Relaxed structures: amorphous Nb41La26Al20Bi13 oxide

A learned potential made each cell by melting and quenching, and DFT then relaxed it at 0 K.

A cell of the glass, with its volume free (Al7Bi4La9Nb14O65), relaxed in r2SCAN+rVV10:
99
Lattice="11.3153 0 0 0 11.3153 0 0 0 11.3153" pbc="T T T"
O 3.546 7.704 0.022
O 2.075 9.863 0.409
O 10.74 7.976 0.636
O 6.142 6.843 0.664
O 9.562 1.762 0.77
Al 0.394 9.459 0.896
O 7.455 10.96 0.852
Al 10.621 0.424 1.085
O 3.989 1.104 1.068
Nb 5.855 0.55 1.281
O 5.127 9.782 1.331
O 6.685 2.257 1.357
O 0.804 1.374 1.462
La 7.459 8.735 1.513
Nb 3.459 8.976 1.569
O 2.97 5.368 1.656
Bi 11.088 3.238 1.77
O 0.42 5.614 1.992
O 1.161 8.377 2.242
O 10.848 10.417 2.184
Bi 5.136 5.9 2.27
O 9.01 6.99 2.338
Nb 10.905 7.181 2.647
O 3.976 7.675 2.823
O 7.77 4.56 2.902
O 1.675 3.424 3.034
O 3.023 10.304 2.987
O 5.719 0.547 3.167
La 3.202 1.494 3.308
O 6.637 7.247 3.338
Nb 2.048 5.217 3.446
O 9.943 2.442 3.642
La 7.304 2.396 3.667
O 4.96 3.232 3.831
Nb 8.009 6.074 3.917
O 10.325 8.5 4.022
O 7.511 9.864 4.127
O 1.017 6.752 4.191
La 1.013 9.868 4.166
O 10 5.762 4.324
O 3.637 5.316 4.363
O 1.067 1.014 4.585
La 4.89 9.922 4.806
O 10.194 10.839 5.019
Nb 10.592 1.358 5.072
Nb 8.902 9.262 5.112
O 6.612 5.242 5.169
O 1.109 4.454 5.26
O 3.601 0.403 5.387
Nb 5.015 4.117 5.49
O 8.32 7.472 5.467
O 8.529 1.51 5.694
O 2.622 8.721 5.723
Nb 11.285 5.782 5.791
O 6.209 2.749 6.08
O 3.554 3.372 6.6
O 11.101 7.727 6.609
O 5.519 8.878 6.658
O 10.999 1.734 6.817
O 4.537 5.604 6.888
La 2.144 1.385 6.964
O 8.97 9.542 7.034
O 10.222 4.976 7.092
O 1.671 6.293 7.099
Bi 6.325 7.019 7.103
Nb 7.579 1.868 7.233
Nb 1.709 8.446 7.245
O 6.189 0.464 7.418
O 1.031 10.204 7.369
Nb 2.86 4.961 7.727
Al 9.693 8.054 7.669
O 7.866 3.547 8.045
O 1.505 3.68 8.155
O 8.595 6.775 8.167
O 2.933 8.21 8.617
O 8.446 1.037 8.731
La 10.45 11.061 8.7
O 3.534 0.596 8.808
Nb 9.206 4.99 8.829
Nb 5.255 11.284 8.981
O 10.465 8.633 9.136
O 0.787 1.385 9.262
O 5.695 7.031 9.282
Al 0.493 3.101 9.472
O 10.084 3.412 9.527
O 3.242 5.349 9.479
O 5.064 9.618 9.723
Al 4.285 8.016 9.762
O 10.419 5.973 9.948
O 7.742 5.026 10.162
O 5.926 1.016 10.337
Al 6.954 6.597 10.459
Al 9.916 7.601 10.45
La 7.946 2.483 10.668
O 8.213 7.806 10.754
La 2.206 0.715 10.946
O 1.19 3.677 11.011
O 11.044 10.734 10.996
Bi 1.815 5.786 11.188

A cell of the glass, with its volume free (Al6Bi5La9Nb14O65), relaxed in r2SCAN+rVV10:
99
Lattice="11.1949 0 0 0 11.1949 0 0 0 11.1949" pbc="T T T"
O 5.771 8.839 0.111
Bi 8.706 2.168 0.22
O 8.105 10.204 0.239
O 5.573 3.6 0.538
La 8.739 7.507 0.48
Nb 6.371 10.727 0.638
O 3.392 10.351 0.677
O 10.415 3.617 0.832
Nb 5.481 7.221 0.899
Nb 10.479 10.274 0.942
O 10.757 6.125 1.007
Bi 3.865 2.603 1.199
La 2.105 6.342 1.289
O 9.93 0.872 1.456
O 6.996 1.063 1.672
O 4.046 7.481 2.059
O 9.678 9.009 2.082
O 8.371 5.226 2.179
O 6.752 7.442 2.291
O 0.625 10.491 2.294
O 3.472 4.367 2.364
O 5.579 10.387 2.369
Nb 10.13 4.88 2.56
O 0.994 4.581 2.739
O 1.578 7.978 2.814
La 3.352 9.545 3.11
Al 6.168 0.613 3.317
La 0.113 1.574 3.252
O 5.111 2.073 3.314
O 9.681 3.24 3.383
O 2.507 1.176 3.513
La 7.203 3.661 3.781
O 10.456 6.315 3.836
Bi 11.149 8.785 3.92
Nb 2.43 4.424 4.061
O 5.824 5.508 4.162
Nb 6.492 7.256 4.326
O 7.337 1.175 4.524
O 5.378 8.757 4.64
O 8.265 7.531 4.701
O 4.938 11.173 4.703
Nb 3.765 1.549 4.782
O 10.374 0.239 4.91
O 2.758 5.909 4.947
O 1.189 3.309 5.07
O 3.836 3.421 5.13
O 1.811 9.837 5.189
O 8.548 4.768 5.373
Nb 9.674 6.341 5.665
O 10.83 7.839 6.06
Al 5.48 9.971 6.075
Al 6.984 1.487 6.204
O 6.132 6.874 6.274
O 6.473 3.153 6.385
O 3.198 0.977 6.515
Nb 10.199 0.617 6.674
Al 0.618 3.708 6.695
La 4.791 5.069 6.651
O 10.825 5.167 6.777
O 3.992 9.591 6.927
Nb 2.285 10.266 6.935
O 5.887 0.384 7.044
O 10.543 2.508 6.965
O 6.848 9.24 7.021
O 8.399 1.255 7.211
O 8.664 6.744 7.288
O 0.771 0.426 7.388
La 8.558 4.055 7.686
O 9.724 10.192 7.659
O 1.779 3.452 7.991
Nb 6.862 7.584 7.988
O 3.151 5.856 8.338
O 1.518 9.202 8.277
O 6.58 5.538 8.448
La 10.556 8.053 8.405
Bi 4.636 1.39 8.548
O 5.187 7.789 8.834
Bi 8.011 10.68 8.887
O 4.539 3.856 9.032
O 3.02 0.009 9.071
Al 2.714 4.32 9.245
O 8.102 8.391 9.273
La 0.731 1.713 9.417
O 10.292 3.489 9.469
Al 3.727 7.043 9.452
O 7.325 3.311 9.654
O 9.674 6.136 9.776
O 9.566 0.825 9.935
Nb 6.023 4.546 10.116
O 5.776 0.449 10.288
O 1.417 5.279 10.251
O 2.624 8.059 10.428
Nb 2.428 9.968 10.399
O 2.589 2.938 10.532
Nb 10.807 4.919 10.563
O 10.5 8.915 10.761
O 4.28 6.055 10.881
O 0.898 10.934 10.857
O 6.816 6.049 11.133

A cell of the glass, with its volume free (Al7Bi4La9Nb14O65), relaxed in r2SCAN+rVV10:
99
Lattice="11.1673 0 0 0 11.1673 0 0 0 11.1673" pbc="T T T"
O 0.294 5.666 0.216
O 10.096 9.61 0.306
Al 0.586 10.136 0.33
O 4.06 9.759 0.425
O 1.636 2.887 0.47
Nb 6.736 3.987 0.479
O 6.084 8.011 0.538
Nb 9.592 5.674 0.716
Nb 5.919 10.06 0.772
O 9.797 1.755 1.034
O 7.857 9.959 1.148
O 5.208 3.438 1.408
O 7.519 5.566 1.436
O 2.731 7.381 1.353
O 6.097 0.721 1.45
Al 4.668 1.726 1.588
O 10.24 7.351 1.737
Al 9.188 8.867 1.728
Nb 1.181 6.632 1.894
Al 6.727 7.068 1.866
O 0.983 10.444 2.022
O 7.732 3.187 2.255
O 10.024 4.851 2.344
La 0.521 3.045 2.403
Bi 3.228 9.818 2.545
O 1.802 5.103 2.584
La 8.112 0.738 2.717
O 3.548 0.955 2.712
O 7.965 7.902 2.743
O 5.498 9.711 2.751
O 5.593 6.523 3.078
O 9.747 9.83 3.112
O 0.825 7.52 3.596
O 10.745 1.227 3.727
O 6.108 1.854 3.804
Nb 6.927 3.578 3.888
Nb 0.067 10.656 3.871
La 9.621 6.603 4.112
O 3.663 7.815 4.157
O 5.081 4.134 4.433
O 1.965 2.772 4.456
Nb 4.413 6.021 4.474
O 1.784 10.087 4.556
La 6.206 8.797 4.72
O 7.963 4.964 4.762
O 7.556 10.877 4.773
La 4.109 1.695 4.916
O 8.17 2.481 5.034
O 11.066 4.601 4.976
O 2.632 5.654 5.405
Bi 1.878 8.016 5.421
O 8.34 8.194 5.443
Nb 1.583 4.04 5.72
O 10.415 10.391 5.716
O 5.355 6.525 5.907
O 10.809 7.665 6.064
O 4.519 9.841 6.123
Nb 7.768 0.723 6.334
Bi 9.313 3.837 6.419
O 6.113 1.323 6.679
Nb 9.54 8.912 6.65
O 2.856 0.857 6.798
O 3.374 3.413 6.794
O 9.289 1.744 7.136
O 0.625 3.441 7.227
O 8.155 10.331 7.404
O 1.529 9.994 7.503
Nb 3.494 10.29 7.565
Al 3.557 2.035 7.994
La 5.058 4.819 7.961
O 7.654 4.931 7.999
O 8.653 7.642 8.016
La 0.205 0.934 8.106
O 0.949 6.781 8.476
O 10.517 9.381 8.546
O 3.187 8.648 8.641
O 4.27 0.286 8.782
O 5.015 2.655 8.825
O 5.961 7.173 8.769
Nb 1.125 8.521 8.857
Nb 7.633 6.486 9.03
O 2.197 2.209 9.081
O 3.417 5.478 9.407
La 1.366 4.448 9.543
O 9.302 0.539 9.628
O 10.603 2.831 9.559
Bi 8.602 9.718 9.84
Al 5.449 1.266 9.889
O 6.323 10.861 10.208
O 6.188 5.139 10.332
O 1.185 0.227 10.454
Nb 9.201 2.179 10.542
La 4.115 7.426 10.489
O 7.089 2.326 10.59
O 8.682 6.93 10.644
Al 2.314 1.566 10.726
O 1.264 8.652 10.7
O 8.823 4.18 10.928
O 4.059 1.449 11.11

A cell of the glass, with its volume free (Al7Bi5La8Nb14O65), relaxed in r2SCAN+rVV10:
99
Lattice="11.1102 0 0 0 11.1102 0 0 0 11.1102" pbc="T T T"
O 0.176 1.016 0.141
Al 1.605 2.124 0.125
O 7.622 5.235 0.331
La 1.662 9.316 0.363
O 3.352 10.96 0.726
Nb 7.065 6.952 0.911
O 5.8 9.852 0.914
Bi 4.869 3.146 1.024
O 11.035 7.324 1.036
O 5.209 7.227 1.052
O 10.423 9.794 1.06
Nb 3.361 6.263 1.337
O 2.701 2.321 1.445
O 8.571 0.296 1.699
O 10.006 5.031 1.676
O 8.24 8.245 1.676
O 3.115 8.193 1.922
O 7.13 2.911 1.959
Al 9.949 8.385 1.968
Nb 10.393 0.507 2.096
O 1.701 5.765 2.137
Al 4.79 8.893 2.093
Nb 8.281 4.344 2.2
O 1.32 10.935 2.331
O 10.142 2.354 2.501
Al 0.014 6.164 2.542
Nb 3.139 0.653 2.592
O 4.728 1.791 2.737
O 4.247 5.258 2.724
O 7.293 5.856 2.699
La 6.666 0.583 3.094
O 4.27 10.338 3.087
O 5.75 8.198 3.443
O 10.478 7.63 3.466
O 10.321 10.817 3.815
Al 10.551 3.388 3.916
O 1.175 2.856 3.988
O 8.761 4.077 4.068
O 11.087 5.147 4.081
O 7.797 9.78 4.226
O 2.478 0.741 4.487
La 2.38 5.074 4.515
Bi 5.728 5.129 4.555
La 1.259 9.562 4.649
O 7.978 1.456 4.9
O 4.117 3.458 4.962
O 2.029 7.42 5.08
Nb 6.609 8.492 5.072
O 5.328 0.745 5.361
O 7.444 6.871 5.446
O 10.329 2.571 5.545
La 9.745 6.385 5.527
Nb 1.318 1.866 5.604
O 4.256 6.162 5.583
Bi 9.016 10.829 5.722
O 6.464 3.38 6.088
O 4.988 8.564 6.088
O 0.543 0.271 6.238
Nb 4.837 2.247 6.194
Nb 8.447 2.948 6.166
Al 3.395 7.715 6.212
O 10.474 8.619 6.319
O 1.536 3.663 6.5
O 2.681 9.502 6.623
O 7.239 9.634 6.67
O 8.722 4.705 6.836
O 2.955 1.687 6.966
Bi 5.361 10.316 7.538
O 8.225 1.984 7.712
O 3.006 7.053 7.81
O 5.556 1.585 7.934
O 3.914 4.164 8.162
Nb 10.42 8.575 8.202
Bi 2.092 10.771 8.194
Nb 2.271 3.338 8.301
O 0.192 2.174 8.458
O 9.867 6.839 8.589
O 9.256 9.809 8.771
O 1.642 4.945 9.032
La 7.552 5.51 8.951
O 0.878 9.002 9.126
Nb 3.547 6.028 9.21
O 5.33 6.325 9.193
Nb 6.804 1.75 9.397
O 3.818 10.126 9.421
O 6.388 10.758 9.521
O 2.543 2.1 9.734
O 6.546 3.498 9.697
O 9.454 4.075 9.652
Nb 10.228 2.406 9.894
O 8.569 1.347 10.202
O 7.542 7.602 10.334
La 11.094 5.652 10.512
O 2.582 7.08 10.645
Al 4.847 10.797 10.782
O 5.493 1.408 10.917
La 8.137 9.981 10.9
O 0.434 3.428 10.965
O 3.674 4.941 11.108

A cell of the glass, with its volume free (Al7Bi4La9Nb14O65), relaxed in r2SCAN+rVV10:
99
Lattice="11.2091 0 0 0 11.2091 0 0 0 11.2091" pbc="T T T"
Nb 2.944 7.05 0.109
Bi 5.401 4.096 0.191
O 10.186 7.32 0.202
Nb 8.422 6.544 0.399
Nb 0.876 1.341 0.557
O 1.43 5.939 0.563
O 6.711 5.61 0.794
O 9.598 4.928 1.04
O 3.849 8.446 1.057
O 4.047 5.742 1.372
O 10.916 2.388 1.519
Al 8.607 10.591 1.456
O 7.012 9.73 1.625
O 0.648 10.666 1.59
O 7.941 0.853 2.071
La 8.394 3.198 2.117
La 3.104 10.477 2.148
O 2.104 1.608 2.218
O 5.914 3.459 2.188
O 8.272 7.07 2.245
La 5.755 7.428 2.173
O 4.856 0.918 2.314
La 11.178 5.911 2.458
O 9.579 9.788 2.621
O 1.916 4.276 2.827
Al 3.129 5.535 2.867
Nb 6.342 11.079 2.935
O 2.274 7.081 2.984
Nb 0.935 2.691 3.435
O 5.056 9.746 3.394
Nb 11.131 10.369 3.56
Bi 4.723 2.632 3.687
O 11.099 7.917 3.702
O 11.142 0.957 3.839
O 10.563 3.775 3.789
O 1.739 9.748 4.007
O 4.378 5.664 4.081
O 6.448 1.533 4.25
O 7.916 4.209 4.277
La 8.676 8.187 4.359
O 6.307 7.583 4.502
O 7.432 10.507 4.479
Nb 1.652 7.863 4.634
O 1.864 2.534 5.014
O 1.42 5.862 5.062
O 10.377 9.924 5.26
Al 7.615 0.845 5.403
O 3.684 0.501 5.465
O 3.375 8.066 5.52
O 8.986 1.901 5.596
Nb 9.084 3.828 5.602
Nb 5.106 6.613 5.631
O 9.748 5.918 5.7
La 5.066 10.05 5.993
Al 2.915 1.825 6.26
O 6.085 5.267 6.387
O 0.632 7.916 6.378
Nb 0.22 5.587 6.475
O 4.289 2.959 6.558
O 11.014 3.773 6.614
O 8.515 8.536 6.597
O 6.753 0.345 6.827
O 3.708 5.859 6.999
O 5.523 7.924 7.105
Nb 10.436 9.267 7.228
O 8.301 3.974 7.282
O 9.433 10.929 7.635
Nb 4.719 4.373 7.678
O 2.01 1.81 7.785
La 2.715 7.786 8.078
Al 7.792 0.032 8.181
La 10.834 1.542 8.165
O 0.756 6.001 8.226
Bi 7.48 7.673 8.24
O 0.615 10.058 8.168
O 3.826 9.955 8.318
O 9.897 8.259 8.714
O 8.058 1.638 8.86
O 6.181 4.216 8.931
O 7.149 9.768 8.923
O 3.403 4.097 8.978
Al 2.784 2.508 9.21
Nb 8.085 3.489 9.262
O 4.249 1.531 9.441
O 10.02 3.331 9.429
O 8.644 5.538 9.83
O 3.938 6.647 9.851
Nb 4.04 10.96 9.865
Bi 10.929 5.275 10.194
O 1.844 8.21 10.253
O 11.044 0.614 10.383
La 11.046 9.426 10.531
O 1.709 2.561 10.575
Al 7.1 9.661 10.741
O 7.249 7.909 10.851
O 5.514 10.485 10.859
O 7.445 3.197 11.033
O 8.755 10.307 10.989
O 2.577 11.081 11.017

A cell of the glass, with its volume free (Al7Bi4La9Nb14O65), relaxed in r2SCAN+rVV10:
99
Lattice="11.3535 0 0 0 11.3535 0 0 0 11.3535" pbc="T T T"
Al 3.779 4.678 0.193
O 4.906 9.812 0.162
Al 5.959 2.6 0.324
O 5.482 4.262 0.538
Bi 0.815 8.364 0.455
O 7.088 8.437 1.042
O 8.946 4.477 1.192
O 0.816 0.041 1.343
O 4.667 7.108 1.327
O 8 10.825 1.252
O 10.512 9.264 1.547
Nb 9.825 11.136 1.521
O 6.177 1.445 1.581
O 2.832 4.951 1.612
La 6.939 6.085 1.625
O 0.452 6.537 1.706
O 0.037 3.736 1.878
O 2.107 8.986 2.017
Nb 10.523 5.264 2.274
O 3.31 0.504 2.448
La 2.152 2.885 2.376
O 9.151 6.822 2.361
Al 1.977 10.703 2.539
Nb 7.095 9.37 2.651
O 9.914 0.993 2.9
Al 9.873 8.31 2.913
Nb 5.058 1.05 2.999
La 3.017 6.591 3.048
O 4.44 2.841 3.075
O 5.735 10.488 3.205
O 8.804 9.626 3.399
O 6.759 7.776 3.658
O 6.848 5.046 3.766
O 10.636 5.224 4.178
O 10.96 7.982 4.187
O 2.7 4.488 4.349
O 1.632 10.869 4.312
O 0.654 2.205 4.426
Al 10.332 1.521 4.509
O 5.679 1.353 4.76
O 4.864 6.278 4.882
O 9.252 2.755 5.116
Nb 6.896 6.36 5.055
O 2.687 7.611 5.081
Al 10.387 6.665 5.225
La 4.805 3.588 5.252
O 8.698 7.048 5.585
O 3.078 1.785 5.73
O 10.734 0.337 5.753
Nb 1.46 0.939 5.759
La 0.976 8.966 5.816
La 1.057 4.394 5.878
O 4.532 9.327 6.078
O 7.239 4.75 6.278
Nb 4.121 7.565 6.297
O 0.353 6.572 6.354
O 7.469 9.689 6.464
La 5.771 11.205 6.579
Nb 8.617 3.43 6.714
O 6.12 7.215 6.767
O 7.34 2.013 6.928
O 10.287 9.019 7.003
O 0.768 2.206 7.138
O 10.251 4.306 7.214
O 1.472 10.931 7.31
Nb 8.54 8.491 7.369
O 3.584 6.024 7.456
O 2.604 8.484 7.721
O 5.128 2.826 7.857
La 10.292 11.204 8.131
O 9.609 2.125 8.207
O 8.278 6.884 8.332
O 1.436 4.311 8.447
O 4.017 10.932 8.412
Nb 11.234 3.14 8.673
O 7.764 3.918 8.732
Bi 6.423 6.006 8.673
O 6.891 0.388 8.768
Nb 6.619 2.258 8.798
Bi 2.083 6.37 8.88
O 8.646 9.583 8.945
Nb 2.474 10.1 8.883
Bi 3.197 2.032 9.441
O 0.504 1.79 9.84
O 5.812 7.948 9.784
O 0.564 10.199 9.779
O 10.363 4.291 10.041
O 5.228 1.853 10.255
O 2.768 8.63 10.314
O 2.492 0.215 10.394
O 3.647 6.009 10.369
La 7.003 10.181 10.514
Nb 8.624 4.2 10.684
O 7.632 5.748 10.661
O 7.545 2.588 10.82
Al 0.718 0.31 10.89
Nb 4.475 8.112 11.097
O 10.163 0.343 11.157
O 2.991 3.116 11.225
